Relaxed structures: Ta(110) on ZrO2(100) (polar orthorhombic hafnia structure)

The metal film is strained to fit the substrate, and the learned potential PET-MAD placed it. DFT then relaxed the substrate's upper half and the film's two nearest planes, with the rest of the film rigid.

The substrate's slab alone (48 O and 24 Zr atoms), relaxed in r2SCAN+rVV10:
72
Lattice="5.0613 5.0843 0 -10.1227 5.0843 0 0 0 29.7575" pbc="T T F"
O 0.03 1.287 5.5
O -5.031 6.371 5.5
O 0.03 6.371 5.5
O -7.622 4.002 5.714
O -2.561 4.002 5.714
O 2.5 4.002 5.714
Zr -3.847 2.564 6.45
Zr 1.214 2.564 6.45
Zr -3.847 7.648 6.45
Zr -6.284 5.182 6.616
Zr -1.223 5.182 6.616
Zr 3.838 5.182 6.616
O -2.308 1.661 7.29
O -7.37 6.746 7.29
O -2.308 6.746 7.29
O -4.948 3.856 7.591
O 0.113 3.856 7.591
O -4.948 8.941 7.591
O 0.116 1.322 8.09
O -4.946 6.407 8.09
O 0.116 6.407 8.09
O -7.329 4.3 8.458
O -2.267 4.3 8.458
O 2.794 4.3 8.458
Zr -1.218 2.582 9.055
Zr -6.279 7.666 9.055
Zr -1.218 7.666 9.055
Zr -8.959 5.119 9.337
Zr -3.897 5.119 9.337
Zr 1.164 5.119 9.337
O -2.885 1.831 9.902
O -7.946 6.916 9.902
O -2.885 6.916 9.902
O -5.255 3.813 10.425
O -0.193 3.814 10.425
O -5.254 8.898 10.425
O -0.193 1.271 10.615
O -5.255 6.356 10.615
O -0.193 6.356 10.615
O -7.93 4.337 11.105
O -2.868 4.337 11.105
O 2.193 4.337 11.105
Zr -3.896 2.571 11.699
Zr 1.165 2.571 11.699
Zr -3.896 7.655 11.699
Zr -6.282 5.112 11.976
Zr -1.221 5.113 11.976
Zr 3.84 5.113 11.976
O -2.277 1.733 12.58
O -7.338 6.817 12.58
O -2.277 6.817 12.58
O -4.945 3.861 12.944
O 0.116 3.862 12.944
O -4.945 8.946 12.944
O 0.109 1.308 13.447
O -4.953 6.393 13.447
O 0.109 6.393 13.447
O -7.377 4.185 13.733
O -2.315 4.185 13.733
O 2.746 4.185 13.733
Zr -1.225 2.631 14.419
Zr -6.286 7.715 14.419
Zr -1.225 7.715 14.419
Zr -8.909 5.098 14.579
Zr -3.847 5.098 14.579
Zr 1.214 5.098 14.579
O -2.559 1.448 15.32
O -7.62 6.532 15.32
O -2.559 6.532 15.32
O -5.034 3.823 15.531
O 0.027 3.823 15.531
O -5.034 8.908 15.531

The strained film alone (40 Ta atoms), relaxed in r2SCAN+rVV10:
40
Lattice="5.0613 5.0843 0 -10.1227 5.0843 0 0 0 29.7575" pbc="T T F"
Ta -0.975 1.565 17.899
Ta -6.036 4.107 17.899
Ta -3 4.107 17.899
Ta 0.037 4.107 17.899
Ta 3.074 4.107 17.899
Ta -8.061 6.649 17.899
Ta -5.024 6.649 17.899
Ta -1.987 6.649 17.899
Ta 1.049 6.649 17.899
Ta -4.012 9.191 17.899
Ta 0.039 0.293 20.145
Ta -5.022 2.835 20.145
Ta -1.985 2.836 20.145
Ta 1.051 2.836 20.145
Ta -7.047 5.378 20.145
Ta -4.01 5.378 20.145
Ta -0.973 5.378 20.145
Ta 2.064 5.378 20.145
Ta -6.034 7.92 20.145
Ta -2.998 7.92 20.145
Ta -0.972 1.563 22.483
Ta -6.033 4.106 22.483
Ta -2.997 4.106 22.483
Ta 0.04 4.106 22.483
Ta 3.077 4.106 22.483
Ta -8.058 6.648 22.483
Ta -5.021 6.648 22.483
Ta -1.984 6.648 22.483
Ta 1.052 6.648 22.483
Ta -4.009 9.19 22.483
Ta 0.04 0.292 24.813
Ta -5.021 2.834 24.813
Ta -1.984 2.834 24.813
Ta 1.052 2.834 24.813
Ta -7.046 5.377 24.813
Ta -4.009 5.377 24.813
Ta -0.972 5.377 24.813
Ta 2.065 5.377 24.813
Ta -6.033 7.919 24.813
Ta -2.997 7.919 24.813
